Crystal record: CsAgF5 (C2/m)

CsAgF5 was modelled from FrAgF5 (C2/m; itself a constructed crystal) by replacing Fr by Cs.

How was it computed?
Our DFT code relaxed the cell in r2SCAN, with our DFT code's soft PAW datasets, plane waves to 500 eV, Gaussian smearing of 0.1 eV. A copy was also relaxed with the hybrid HSE06 (our DFT code), PBEsol (our DFT code) and the machine-learned potential PET-MAD-S 1.6.

Computing times, on virtual CPUs of a shared AMD EPYC server
Method | k-points | One run
r2SCAN (our DFT code) | 11×11×7 | 2.2 min on 1 CPU
PBEsol (our DFT code) | 11×11×7 | 1.9 min on 1 CPU
r2SCAN+D3(BJ) (our DFT code) | 11×11×7 | 2.1 min on 1 CPU
HSE06 (our DFT code) | 9×9×6 | 2.5 min on 8 CPUs
PET-MAD-S 1.6 | n/a | under 1 s on 1 CPU
One run is the wall time to compute the 7-atom cell from scratch, at fixed geometry with those k-points, plus any analysis of its bands, orbitals and charges, which differs between methods.

The relaxed crystal lies within 0.1 Å of the higher symmetry Immm. In a test of crystals so near a higher symmetry, about one in twenty had stopped over 1 meV per atom short of its minimum. HSE06 tends to make a metal's bands too wide and its moments too large, so a GGA is often nearer to measurement. The density of states is a broadened average over interpolated bands, and can be 20% or more from the value at the Fermi level itself.

What does the calculation predict?
Property | r2SCAN | HSE06 | PBEsol | PET-MAD-S 1.6
Formation energy (eV/atom) | −1.697 | −1.438 | −1.552 | −1.713
Volume per atom (Å³) | 17.86 | 19.03 | 18.02 | 17.57
Bulk modulus (GPa) | n/a | n/a | n/a | 25
Density of states at E_F (states/eV per atom) | 0.07 | 0.06 | 0.07 | n/a
Highest phonon at Γ (cm⁻¹) | 604 | 620 | 597 | 601

It has no band gap in r2SCAN, and the states at the Fermi level are mainly F p and Ag d. It has none in HSE06 either. SOGGA11 in the program VASP disagrees on the volume per atom, giving 23.90 Å³.

What is known of its stability?
At 0 K, r2SCAN finds no imaginary vibration at the zone centre, though PBEsol finds almost no stiffness against one strain.

Where are the atoms?
The crystal is monoclinic, C2/m (No. 12), with a = 11.024 Å, b = 4.216 Å, c = 6.813 Å, β = 127.8°. Its sites are F 2c (0, 0, 1/2), 4i (0.3486, 0, 0.552), 4i (0.3470, 0, 0.148); Ag 2d (0, 1/2, 1/2); Cs 2a (0, 0, 0).